Relaxed structures from a DFT study of these cases:
- a 2-atom Cu cluster on α-cristobalite SiO2(101) with 4.9 Si-H per nm²
- a single Cu adatom on α-cristobalite SiO2(101) with 4.9 Si-H per nm²
- a 3-atom Cu cluster on α-cristobalite SiO2(101) with 4.9 Si-H per nm²
- a 4-atom Cu cluster on α-cristobalite SiO2(101) with 4.9 Si-H per nm²
- a 5-atom Cu cluster on α-cristobalite SiO2(101) with 4.9 Si-H per nm²
- a 6-atom Cu cluster on α-cristobalite SiO2(101) with 4.9 Si-H per nm²

They can include metastable forms and reference structures, such as a clean host or a free molecule. Learned potentials proposed many of the starting structures, and made any amorphous part.

A slab (Cu4H16O56Si32), relaxed in r2SCAN+rVV10 with the first 40 atoms held:
108
Lattice="12.8567 0 0 -2.0524 12.6918 0 0 0 26.7" pbc="T T F"
H 7.08 2.814 2
H 3.353 5.987 2
H -0.375 9.16 2
H 8.755 12.333 2
H 1.73 0.184 2.474
H 10.859 3.357 2.474
H 7.132 6.53 2.474
H 3.405 9.703 2.474
O 5.86 1.102 3.332
O 2.133 4.275 3.332
O 11.262 7.448 3.332
O 7.535 10.621 3.332
Si 6.589 2.542 3.355
Si 2.862 5.715 3.355
Si -0.866 8.888 3.355
Si 8.264 12.061 3.355
Si 2.254 0.294 3.843
O 9.267 0.518 3.774
Si 11.383 3.467 3.843
O 5.539 3.691 3.774
Si 7.656 6.64 3.843
O 1.812 6.864 3.774
Si 3.929 9.813 3.843
O 10.941 10.037 3.774
O 0 2.816 3.898
O 9.129 5.989 3.898
O 5.402 9.162 3.898
O 1.675 12.335 3.898
Si 5.232 0.017 4.345
O 2.383 1.84 4.29
Si 1.505 3.19 4.345
O 11.512 5.013 4.29
Si 10.634 6.363 4.345
O 7.785 8.186 4.29
Si 6.907 9.536 4.345
O 4.058 11.359 4.29
O 7.806 2.578 4.414
O 4.078 5.75 4.414
O 0.351 8.923 4.414
O 9.48 12.096 4.414
Si 9.103 1.717 4.841
Si 5.376 4.892 4.847
Si 1.65 8.067 4.843
Si 10.778 11.237 4.844
O 10.406 2.671 4.867
O 6.68 5.846 4.864
O 2.954 9.022 4.864
O -0.775 12.192 4.864
O 5.265 0.659 5.828
O 1.525 3.821 5.835
O 10.669 6.998 5.832
O 6.951 10.168 5.832
O 8.908 1.09 6.322
O 5.171 4.305 6.334
O 1.46 7.478 6.33
O 10.581 10.622 6.32
Si 4.716 0.421 7.324
Si 0.989 3.585 7.34
Si 10.104 6.766 7.325
Si 6.41 9.925 7.329
O 0.227 2.167 7.386
O 9.334 5.352 7.355
O 5.643 8.507 7.371
O 1.926 11.68 7.368
O 3.688 1.588 7.739
O -0.031 4.775 7.745
O 9.087 7.953 7.724
O 5.381 11.115 7.712
Si 9.569 1.321 7.775
Si 5.796 4.476 7.817
Si 2.084 7.661 7.81
Si -1.64 10.81 7.795
O 11.016 0.634 7.894
O 7.257 3.799 7.881
O 3.545 6.982 7.895
O -0.174 10.133 7.866
O 9.668 2.879 8.127
O 5.957 6.035 8.219
O 2.248 9.218 8.212
O -1.468 12.372 8.154
Si 8.761 4.204 8.344
Si 1.32 10.539 8.345
O 5.955 0.476 8.372
Si 12.532 1.005 8.375
O 2.212 3.638 8.394
O 11.316 6.803 8.4
Si 5.05 7.367 8.358
O 7.615 9.989 8.402
Si 3.51 2.776 8.837
Si -0.219 5.972 8.818
O 1.082 6.931 8.841
Si 8.927 9.132 8.832
O 10.232 10.086 8.847
Si 5.179 12.284 8.807
O 8.573 0.56 8.857
O 4.814 3.733 8.858
H 8.791 4.652 9.74
H 5.079 7.846 9.747
H 1.332 11.015 9.735
H 12.591 1.419 9.781
H 3.313 2.226 10.181
H 8.735 8.58 10.176
H 5.012 11.76 10.165
H -0.317 5.596 10.284
Cu 9.497 0.607 10.633
Cu 11.716 4.209 10.624
Cu 10.89 2.295 11.467
Cu 10.484 0.28 12.599

A slab (Cu4H16O56Si32), relaxed in r2SCAN+rVV10 with the first 40 atoms held:
108
Lattice="12.8567 0 0 -2.0524 12.6918 0 0 0 26.7" pbc="T T F"
H 7.08 2.814 2
H 3.353 5.987 2
H -0.375 9.16 2
H 8.755 12.333 2
H 1.73 0.184 2.474
H 10.859 3.357 2.474
H 7.132 6.53 2.474
H 3.405 9.703 2.474
O 5.86 1.102 3.332
O 2.133 4.275 3.332
O 11.262 7.448 3.332
O 7.535 10.621 3.332
Si 6.589 2.542 3.355
Si 2.862 5.715 3.355
Si -0.866 8.888 3.355
Si 8.264 12.061 3.355
Si 2.254 0.294 3.843
O 9.267 0.518 3.774
Si 11.383 3.467 3.843
O 5.539 3.691 3.774
Si 7.656 6.64 3.843
O 1.812 6.864 3.774
Si 3.929 9.813 3.843
O 10.941 10.037 3.774
O 0 2.816 3.898
O 9.129 5.989 3.898
O 5.402 9.162 3.898
O 1.675 12.335 3.898
Si 5.232 0.017 4.345
O 2.383 1.84 4.29
Si 1.505 3.19 4.345
O 11.512 5.013 4.29
Si 10.634 6.363 4.345
O 7.785 8.186 4.29
Si 6.907 9.536 4.345
O 4.058 11.359 4.29
O 7.806 2.578 4.414
O 4.078 5.75 4.414
O 0.351 8.923 4.414
O 9.48 12.096 4.414
Si 9.103 1.717 4.848
Si 5.379 4.897 4.84
Si 1.648 8.065 4.842
Si 10.779 11.239 4.844
O 10.409 2.668 4.862
O 6.679 5.852 4.867
O 2.955 9.017 4.867
O -0.773 12.192 4.865
O 5.269 0.645 5.835
O 1.54 3.814 5.837
O 10.662 6.996 5.834
O 6.937 10.154 5.839
O 8.896 1.093 6.318
O 5.175 4.334 6.341
O 1.44 7.463 6.324
O 10.582 10.64 6.327
Si 4.731 0.341 7.323
O 0.268 2.079 7.328
Si 0.996 3.52 7.327
O 9.416 5.228 7.307
Si 10.126 6.672 7.325
O 5.682 8.408 7.332
Si 6.406 9.863 7.331
O 1.953 11.589 7.313
Si 9.525 1.261 7.8
O 3.673 1.48 7.758
Si 5.824 4.39 7.813
O -0.048 4.667 7.764
Si 2.057 7.598 7.808
O 9.064 7.814 7.776
Si -1.647 10.781 7.809
O 5.341 10.989 7.774
O 10.995 0.584 7.853
O 7.303 3.784 7.861
O 3.534 6.926 7.853
O -0.175 10.118 7.869
O 9.671 2.803 8.212
Si 12.489 0.978 8.334
O 5.927 5.971 8.335
Si 5.01 7.345 8.339
O 2.224 9.143 8.251
Si 1.33 10.495 8.331
O -1.512 12.327 8.259
O 5.942 0.378 8.391
O 2.22 3.558 8.387
Si 8.819 4.188 8.446
O 11.348 6.744 8.385
O 7.619 9.894 8.395
O 8.559 0.466 8.825
Si 3.514 2.69 8.828
O 4.836 3.63 8.831
Si -0.219 5.873 8.838
O 1.099 6.821 8.839
Si 8.931 9.043 8.831
O 10.24 9.989 8.826
Si 5.197 12.217 8.833
H 12.501 1.493 9.711
Cu 7.376 5.972 9.746
H 5.027 7.857 9.719
H 1.359 11.012 9.707
H 3.325 2.176 10.188
H -0.403 5.364 10.199
H 8.739 8.543 10.2
H 5.003 11.703 10.193
Cu 9.149 4.851 10.584
H 10.313 4.131 11.48
Cu 8.074 6.485 11.95
Cu 9.835 5.112 12.707

A slab (Cu4H16O56Si32), relaxed in PBEsol with the first 40 atoms held:
108
Lattice="12.8567 0 0 -2.0524 12.6918 0 0 0 26.7" pbc="T T F"
H 7.08 2.814 2
H 3.353 5.987 2
H -0.375 9.16 2
H 8.755 12.333 2
H 1.73 0.184 2.474
H 10.859 3.357 2.474
H 7.132 6.53 2.474
H 3.405 9.703 2.474
O 5.86 1.102 3.332
O 2.133 4.275 3.332
O 11.262 7.448 3.332
O 7.535 10.621 3.332
Si 6.589 2.542 3.355
Si 2.862 5.715 3.355
Si -0.866 8.888 3.355
Si 8.264 12.061 3.355
Si 2.254 0.294 3.843
O 9.267 0.518 3.774
Si 11.383 3.467 3.843
O 5.539 3.691 3.774
Si 7.656 6.64 3.843
O 1.812 6.864 3.774
Si 3.929 9.813 3.843
O 10.941 10.037 3.774
O 0 2.816 3.898
O 9.129 5.989 3.898
O 5.402 9.162 3.898
O 1.675 12.335 3.898
Si 5.232 0.017 4.345
O 2.383 1.84 4.29
Si 1.505 3.19 4.345
O 11.512 5.013 4.29
Si 10.634 6.363 4.345
O 7.785 8.186 4.29
Si 6.907 9.536 4.345
O 4.058 11.359 4.29
O 7.806 2.578 4.414
O 4.078 5.75 4.414
O 0.351 8.923 4.414
O 9.48 12.096 4.414
Si 9.107 1.711 4.848
O 10.408 2.677 4.883
Si 5.38 4.892 4.862
O 6.688 5.847 4.882
Si 1.653 8.066 4.856
O 2.96 9.023 4.879
Si 10.781 11.237 4.857
O -0.769 12.197 4.88
O 5.258 0.667 5.84
O 1.448 3.811 5.841
O 10.701 6.987 5.848
O 6.956 10.173 5.839
O 8.923 1.017 6.302
O 5.192 4.324 6.372
O 1.463 7.483 6.354
O 10.594 10.642 6.352
Si 4.734 0.428 7.356
Si 1.024 3.659 7.397
O 9.364 5.417 7.448
Si 10.18 6.814 7.371
O 5.672 8.516 7.398
Si 6.423 9.948 7.35
O 1.907 11.702 7.385
O 0.3 2.226 7.62
O 9.16 8.019 7.729
O 5.385 11.127 7.748
Si 9.565 1.263 7.771
O 3.703 1.598 7.808
O 0.019 4.857 7.819
Si 2.107 7.686 7.832
Si -1.621 10.855 7.831
O 11.044 0.617 7.907
O 7.306 3.831 7.914
Si 5.839 4.51 7.854
O 3.569 6.991 7.906
O -0.166 10.143 7.923
O 9.711 2.865 7.965
O 2.395 3.814 8.25
O 2.292 9.252 8.222
O -1.427 12.424 8.186
Si 8.833 4.177 8.323
O 5.992 6.063 8.287
O 5.961 0.48 8.417
Si 5.063 7.396 8.403
O 7.635 10.022 8.428
Si 1.338 10.558 8.387
Si 12.514 1.014 8.492
O 11.373 6.858 8.468
Si 3.558 2.852 8.834
O 8.581 0.602 8.873
O 4.918 3.727 8.937
O 1.131 6.995 8.915
Si 8.958 9.174 8.86
O 10.244 10.165 8.915
Si 5.224 12.316 8.851
Si -0.171 6.018 8.963
H 8.917 4.469 9.832
H 5.074 7.882 9.803
H 1.369 11.027 9.792
H 12.629 0.831 10.078
H 3.23 2.383 10.246
Cu 10.477 3.726 10.189
H 8.76 8.601 10.208
H 5.04 11.78 10.217
Cu 12.377 2.329 10.442
H -0.31 6.098 10.557
Cu -0.237 4.539 10.751
Cu 1.7 3.192 10.862

A slab (Cu4H16O56Si32), relaxed in rev-vdW-DF2 with the first 40 atoms held:
108
Lattice="12.8567 0 0 -2.0524 12.6918 0 0 0 26.7" pbc="T T F"
H 7.08 2.814 2
H 3.353 5.987 2
H -0.375 9.16 2
H 8.755 12.333 2
H 1.73 0.184 2.474
H 10.859 3.357 2.474
H 7.132 6.53 2.474
H 3.405 9.703 2.474
O 5.86 1.102 3.332
O 2.133 4.275 3.332
O 11.262 7.448 3.332
O 7.535 10.621 3.332
Si 6.589 2.542 3.355
Si 2.862 5.715 3.355
Si -0.866 8.888 3.355
Si 8.264 12.061 3.355
Si 2.254 0.294 3.843
O 9.267 0.518 3.774
Si 11.383 3.467 3.843
O 5.539 3.691 3.774
Si 7.656 6.64 3.843
O 1.812 6.864 3.774
Si 3.929 9.813 3.843
O 10.941 10.037 3.774
O 0 2.816 3.898
O 9.129 5.989 3.898
O 5.402 9.162 3.898
O 1.675 12.335 3.898
Si 5.232 0.017 4.345
O 2.383 1.84 4.29
Si 1.505 3.19 4.345
O 11.512 5.013 4.29
Si 10.634 6.363 4.345
O 7.785 8.186 4.29
Si 6.907 9.536 4.345
O 4.058 11.359 4.29
O 7.806 2.578 4.414
O 4.078 5.75 4.414
O 0.351 8.923 4.414
O 9.48 12.096 4.414
Si 9.11 1.716 4.863
O 10.414 2.682 4.895
Si 5.369 4.889 4.86
O 6.689 5.838 4.892
Si 1.651 8.062 4.862
O 2.962 9.021 4.889
Si 10.779 11.232 4.862
O -0.767 12.19 4.889
O 5.266 0.655 5.845
O 1.557 3.814 5.845
O 6.936 10.169 5.847
O 10.691 6.978 5.861
O 5.084 4.302 6.346
O 1.435 7.46 6.348
O 10.547 10.603 6.338
O 8.954 1.1 6.366
Si 4.649 0.395 7.325
Si 0.974 3.616 7.345
O 9.254 5.338 7.311
O 5.578 8.47 7.336
Si 6.342 9.906 7.335
O 1.825 11.658 7.312
O 0.212 2.173 7.405
Si 10.091 6.744 7.351
O 3.615 1.585 7.714
O -0.015 4.868 7.656
O 9.072 7.953 7.727
O 5.296 11.09 7.722
O 7.167 3.745 7.841
Si 5.703 4.459 7.836
Si -1.703 10.837 7.831
Si 9.49 1.27 7.889
Si 2.02 7.639 7.854
O 3.487 6.941 7.965
O -0.248 10.12 7.953
O 10.974 0.675 8.147
O -1.526 12.414 8.14
O 2.207 9.211 8.246
O 9.573 2.889 8.256
Si 8.623 4.248 8.329
O 5.922 6.013 8.268
Si 5.003 7.361 8.387
Si 1.272 10.541 8.367
O 5.829 0.412 8.45
Si 12.536 1.084 8.524
O 2.165 3.649 8.456
O 11.218 6.702 8.527
O 7.525 9.945 8.451
O 8.447 0.557 8.896
Si 3.451 2.735 8.869
O 4.763 3.703 8.915
Si -0.27 5.891 8.949
O 1.001 6.934 8.889
Si 8.873 9.117 8.862
O 10.143 10.136 8.896
Si 5.103 12.248 8.858
Cu 11.158 3.409 9.37
H 8.626 4.739 9.723
H 1.338 11.067 9.747
H 5.074 7.88 9.769
H 0.315 0.793 10.117
H 3.259 2.14 10.204
H 8.702 8.539 10.208
H 4.933 11.674 10.205
Cu -0.052 2.237 10.533
H -0.173 6.101 10.659
Cu -0.254 4.538 10.789
Cu 0.893 3.281 12.422

A slab (Cu4H16O56Si32), relaxed in PBEsol with the first 40 atoms held:
108
Lattice="12.8567 0 0 -2.0524 12.6918 0 0 0 26.7" pbc="T T F"
H 7.08 2.814 2
H 3.353 5.987 2
H -0.375 9.16 2
H 8.755 12.333 2
H 1.73 0.184 2.474
H 10.859 3.357 2.474
H 7.132 6.53 2.474
H 3.405 9.703 2.474
O 5.86 1.102 3.332
O 2.133 4.275 3.332
O 11.262 7.448 3.332
O 7.535 10.621 3.332
Si 6.589 2.542 3.355
Si 2.862 5.715 3.355
Si -0.866 8.888 3.355
Si 8.264 12.061 3.355
Si 2.254 0.294 3.843
O 9.267 0.518 3.774
Si 11.383 3.467 3.843
O 5.539 3.691 3.774
Si 7.656 6.64 3.843
O 1.812 6.864 3.774
Si 3.929 9.813 3.843
O 10.941 10.037 3.774
O 0 2.816 3.898
O 9.129 5.989 3.898
O 5.402 9.162 3.898
O 1.675 12.335 3.898
Si 5.232 0.017 4.345
O 2.383 1.84 4.29
Si 1.505 3.19 4.345
O 11.512 5.013 4.29
Si 10.634 6.363 4.345
O 7.785 8.186 4.29
Si 6.907 9.536 4.345
O 4.058 11.359 4.29
O 7.806 2.578 4.414
O 4.078 5.75 4.414
O 0.351 8.923 4.414
O 9.48 12.096 4.414
Si 9.104 1.716 4.852
O 10.413 2.67 4.885
Si 5.379 4.891 4.861
O 6.686 5.849 4.88
Si 1.653 8.066 4.855
O 2.96 9.023 4.881
Si 10.781 11.237 4.859
O -0.768 12.194 4.881
O 5.268 0.646 5.843
O 10.679 6.99 5.845
O 6.953 10.158 5.846
O 1.518 3.81 5.851
O 8.888 1.091 6.338
O 5.182 4.308 6.359
O 1.455 7.482 6.35
O 10.58 10.645 6.353
Si 4.717 0.401 7.345
Si 10.104 6.744 7.339
Si 6.406 9.905 7.347
O 0.237 2.131 7.415
Si 0.988 3.562 7.366
O 9.325 5.327 7.354
O 5.625 8.489 7.383
O 1.925 11.654 7.391
O 9.073 7.931 7.73
O 5.377 11.104 7.733
Si 9.564 1.312 7.792
O 3.681 1.57 7.759
O -0.049 4.744 7.782
Si 2.072 7.647 7.843
Si -1.65 10.809 7.844
O 11.006 0.599 7.885
O 7.26 3.78 7.942
Si 5.799 4.472 7.856
O 3.533 6.955 7.933
O -0.184 10.121 7.917
O 9.69 2.869 8.164
O 5.962 6.03 8.283
O 2.245 9.201 8.281
O -1.479 12.362 8.271
O 5.947 0.463 8.415
Si 12.503 1.001 8.428
O 2.21 3.631 8.428
Si 8.773 4.197 8.386
O 11.299 6.78 8.443
Si 5.038 7.362 8.4
O 7.6 9.965 8.443
Si 1.315 10.531 8.397
Si 5.177 12.265 8.844
O 8.569 0.559 8.894
Si 3.51 2.757 8.869
O 4.815 3.722 8.9
Si -0.236 5.938 8.874
O 1.071 6.905 8.874
Si 8.917 9.095 8.861
O 10.223 10.058 8.89
H 12.471 1.471 9.838
H 8.84 4.658 9.789
H 5.066 7.864 9.794
H 1.335 11.026 9.794
H 3.313 2.202 10.224
H 8.727 8.531 10.214
H 5.02 11.738 10.217
H -0.292 5.686 10.399
Cu 11.782 4.294 10.626
Cu 9.388 0.738 10.683
Cu 10.866 2.404 11.435
Cu 10.184 0.591 12.755

A slab (Cu4H16O56Si32), relaxed in rev-vdW-DF2 with the first 40 atoms held:
108
Lattice="12.8567 0 0 -2.0524 12.6918 0 0 0 26.7" pbc="T T F"
H 7.08 2.814 2
H 3.353 5.987 2
H -0.375 9.16 2
H 8.755 12.333 2
H 1.73 0.184 2.474
H 10.859 3.357 2.474
H 7.132 6.53 2.474
H 3.405 9.703 2.474
O 5.86 1.102 3.332
O 2.133 4.275 3.332
O 11.262 7.448 3.332
O 7.535 10.621 3.332
Si 6.589 2.542 3.355
Si 2.862 5.715 3.355
Si -0.866 8.888 3.355
Si 8.264 12.061 3.355
Si 2.254 0.294 3.843
O 9.267 0.518 3.774
Si 11.383 3.467 3.843
O 5.539 3.691 3.774
Si 7.656 6.64 3.843
O 1.812 6.864 3.774
Si 3.929 9.813 3.843
O 10.941 10.037 3.774
O 0 2.816 3.898
O 9.129 5.989 3.898
O 5.402 9.162 3.898
O 1.675 12.335 3.898
Si 5.232 0.017 4.345
O 2.383 1.84 4.29
Si 1.505 3.19 4.345
O 11.512 5.013 4.29
Si 10.634 6.363 4.345
O 7.785 8.186 4.29
Si 6.907 9.536 4.345
O 4.058 11.359 4.29
O 7.806 2.578 4.414
O 4.078 5.75 4.414
O 0.351 8.923 4.414
O 9.48 12.096 4.414
Si 9.103 1.713 4.862
O 10.415 2.671 4.894
Si 5.376 4.888 4.866
O 6.688 5.847 4.891
Si 1.651 8.063 4.863
O 2.962 9.022 4.891
Si 10.779 11.233 4.864
O -0.766 12.193 4.891
O 5.264 0.662 5.841
O 1.534 3.83 5.845
O 10.67 7.002 5.845
O 6.957 10.171 5.844
O 8.888 1.085 6.353
O 5.157 4.291 6.358
O 1.445 7.465 6.357
O 10.567 10.622 6.352
Si 4.703 0.395 7.338
O 0.234 2.107 7.345
Si 0.973 3.553 7.344
O 9.344 5.292 7.335
Si 10.093 6.732 7.338
Si 6.397 9.898 7.34
O 5.641 8.462 7.355
O 1.933 11.63 7.362
O 5.344 11.081 7.726
Si 9.557 1.284 7.82
O 3.645 1.546 7.763
O -0.086 4.717 7.76
Si 2.078 7.621 7.849
O 9.041 7.899 7.751
Si -1.648 10.778 7.841
O 11.008 0.578 7.917
O 7.254 3.742 7.907
Si 5.79 4.441 7.852
O 3.544 6.927 7.92
O -0.177 10.087 7.898
O 9.686 2.84 8.221
O 5.974 6.001 8.281
O 2.256 9.179 8.286
O -1.464 12.338 8.254
O 5.935 0.465 8.411
Si 12.527 0.989 8.396
O 2.178 3.612 8.435
Si 8.76 4.177 8.375
O 11.296 6.777 8.439
Si 5.053 7.341 8.387
O 7.59 9.964 8.444
Si 1.322 10.513 8.383
Si 5.152 12.242 8.847
O 8.565 0.512 8.916
Si 3.483 2.737 8.878
O 4.801 3.692 8.899
Si -0.241 5.918 8.853
O 1.078 6.87 8.886
Si 8.9 9.081 8.876
O 10.223 10.03 8.891
H 12.563 1.491 9.782
H 8.785 4.678 9.761
H 5.081 7.858 9.771
H 1.331 11.026 9.768
H 3.284 2.184 10.229
H 8.703 8.53 10.227
H 4.964 11.698 10.203
H -0.387 5.438 10.277
Cu 9.343 0.631 10.792
Cu 11.603 4.071 10.93
Cu 10.687 2.236 11.889
Cu 9.969 0.205 12.92

A slab (Cu5H16O56Si32, net moment 1 μB), relaxed in r2SCAN+rVV10 with the first 40 atoms held:
109
Lattice="12.8567 0 0 -2.0524 12.6918 0 0 0 26.7" pbc="T T F"
H 7.08 2.814 2
H 3.353 5.987 2
H -0.375 9.16 2
H 8.755 12.333 2
H 1.73 0.184 2.474
H 10.859 3.357 2.474
H 7.132 6.53 2.474
H 3.405 9.703 2.474
O 5.86 1.102 3.332
O 2.133 4.275 3.332
O 11.262 7.448 3.332
O 7.535 10.621 3.332
Si 6.589 2.542 3.355
Si 2.862 5.715 3.355
Si -0.866 8.888 3.355
Si 8.264 12.061 3.355
Si 2.254 0.294 3.843
O 9.267 0.518 3.774
Si 11.383 3.467 3.843
O 5.539 3.691 3.774
Si 7.656 6.64 3.843
O 1.812 6.864 3.774
Si 3.929 9.813 3.843
O 10.941 10.037 3.774
O 0 2.816 3.898
O 9.129 5.989 3.898
O 5.402 9.162 3.898
O 1.675 12.335 3.898
Si 5.232 0.017 4.345
O 2.383 1.84 4.29
Si 1.505 3.19 4.345
O 11.512 5.013 4.29
Si 10.634 6.363 4.345
O 7.785 8.186 4.29
Si 6.907 9.536 4.345
O 4.058 11.359 4.29
O 7.806 2.578 4.414
O 4.078 5.75 4.414
O 0.351 8.923 4.414
O 9.48 12.096 4.414
Si 9.105 1.722 4.847
Si 5.376 4.89 4.832
Si 1.652 8.066 4.848
Si 10.779 11.24 4.845
O 10.408 2.675 4.863
O 6.677 5.848 4.863
O 2.954 9.021 4.862
O -0.774 12.192 4.863
O 5.254 0.649 5.832
O 1.535 3.817 5.834
O 10.663 6.993 5.834
O 6.927 10.154 5.839
O 8.909 1.153 6.344
O 5.168 4.23 6.282
O 1.478 7.479 6.341
O 10.572 10.65 6.329
Si 4.685 0.398 7.32
O 0.195 2.139 7.325
Si 0.963 3.56 7.32
O 9.321 5.32 7.317
Si 10.092 6.744 7.32
Si 6.37 9.939 7.337
O 1.89 11.655 7.333
O 5.572 8.533 7.386
O 3.64 1.557 7.724
O -0.067 4.74 7.712
O 9.061 7.917 7.72
O 5.36 11.133 7.722
Si 9.502 1.318 7.839
Si 5.773 4.435 7.759
Si 2.044 7.655 7.846
Si -1.684 10.818 7.82
O 10.961 0.643 7.934
O 7.248 3.782 7.859
O -0.216 10.155 7.902
O 5.938 6.022 8.023
O 3.512 6.993 7.983
O -1.539 12.374 8.23
O 9.66 2.877 8.257
Si 8.737 4.199 8.32
Si 5.049 7.332 8.323
O 2.186 9.209 8.256
O 5.889 0.444 8.396
Si 12.479 1.027 8.354
O 2.155 3.584 8.408
O 11.287 6.754 8.404
O 7.579 9.949 8.405
Si 1.288 10.552 8.354
Si 3.479 2.745 8.826
O 4.77 3.717 8.781
Si -0.248 5.91 8.823
O 1.034 6.895 8.844
Si 8.889 9.092 8.83
O 10.185 10.059 8.842
Si 5.154 12.302 8.833
O 8.496 0.585 8.862
H 12.541 1.534 9.731
H 8.852 4.804 9.711
H 1.32 11.066 9.73
H 5.24 7.747 9.771
H 3.332 2.206 10.179
H -0.426 5.354 10.166
H 8.707 8.538 10.173
H 4.969 11.741 10.174
Cu 7.467 4.713 10.696
Cu 5.606 6.326 10.777
Cu 7.032 2.553 11.488
Cu 5.465 4.215 11.74
Cu 3.599 5.551 11.695

A slab (Cu5H16O56Si32, net moment 1 μB), relaxed in r2SCAN+rVV10 with the first 40 atoms held:
109
Lattice="12.8567 0 0 -2.0524 12.6918 0 0 0 26.7" pbc="T T F"
H 7.08 2.814 2
H 3.353 5.987 2
H -0.375 9.16 2
H 8.755 12.333 2
H 1.73 0.184 2.474
H 10.859 3.357 2.474
H 7.132 6.53 2.474
H 3.405 9.703 2.474
O 5.86 1.102 3.332
O 2.133 4.275 3.332
O 11.262 7.448 3.332
O 7.535 10.621 3.332
Si 6.589 2.542 3.355
Si 2.862 5.715 3.355
Si -0.866 8.888 3.355
Si 8.264 12.061 3.355
Si 2.254 0.294 3.843
O 9.267 0.518 3.774
Si 11.383 3.467 3.843
O 5.539 3.691 3.774
Si 7.656 6.64 3.843
O 1.812 6.864 3.774
Si 3.929 9.813 3.843
O 10.941 10.037 3.774
O 0 2.816 3.898
O 9.129 5.989 3.898
O 5.402 9.162 3.898
O 1.675 12.335 3.898
Si 5.232 0.017 4.345
O 2.383 1.84 4.29
Si 1.505 3.19 4.345
O 11.512 5.013 4.29
Si 10.634 6.363 4.345
O 7.785 8.186 4.29
Si 6.907 9.536 4.345
O 4.058 11.359 4.29
O 7.806 2.578 4.414
O 4.078 5.75 4.414
O 0.351 8.923 4.414
O 9.48 12.096 4.414
Si 9.103 1.72 4.846
Si 5.377 4.892 4.844
Si 1.651 8.06 4.838
Si 10.777 11.24 4.846
O 10.408 2.674 4.864
O 6.68 5.847 4.865
O 2.949 9.023 4.868
O -0.772 12.189 4.867
O 5.279 0.646 5.837
O 1.535 3.825 5.833
O 10.664 7.006 5.83
O 6.923 10.157 5.834
O 8.897 1.131 6.328
O 5.171 4.298 6.328
O 1.477 7.397 6.302
O 10.57 10.661 6.339
Si 4.713 0.467 7.336
Si 0.961 3.606 7.323
O 9.304 5.361 7.337
Si 10.077 6.778 7.317
Si 6.361 10.012 7.34
O 0.186 2.19 7.36
O 5.568 8.598 7.446
O 1.812 11.774 7.363
O 3.713 1.683 7.689
O -0.056 4.803 7.703
O 9.06 7.97 7.704
O 5.386 11.25 7.662
Si 9.485 1.324 7.821
Si 5.775 4.53 7.81
Si 2.044 7.638 7.791
Si -1.708 10.862 7.834
O 10.954 0.653 7.918
O 7.226 3.839 7.938
O -0.24 10.187 7.941
O 3.511 7.006 8.012
O 2.174 9.238 8.021
O 5.941 6.107 8.133
O 9.655 2.894 8.189
O -1.541 12.418 8.229
Si 8.747 4.223 8.348
Si 1.284 10.564 8.268
Si 12.455 1.061 8.362
O 2.158 3.65 8.41
O 11.274 6.805 8.406
Si 5.028 7.42 8.407
O 7.594 10.029 8.383
O 5.875 0.458 8.45
Si 3.498 2.832 8.818
Si -0.256 5.97 8.816
O 1.022 6.974 8.842
Si 8.874 9.142 8.818
O 8.49 0.619 8.862
O 4.761 3.846 8.864
O 10.177 10.104 8.87
Si 5.149 12.307 8.91
H 12.502 1.548 9.749
H 8.819 4.709 9.735
H 1.417 10.917 9.748
H 5.399 7.422 9.963
H 3.327 2.247 10.152
H -0.419 5.409 10.16
H 8.671 8.57 10.154
Cu 2.887 10.084 10.214
Cu 4.931 8.843 10.375
H 5.105 12.637 10.662
Cu 4.944 11.128 10.785
Cu 6.279 9.732 12.162
Cu 3.931 9.712 12.331
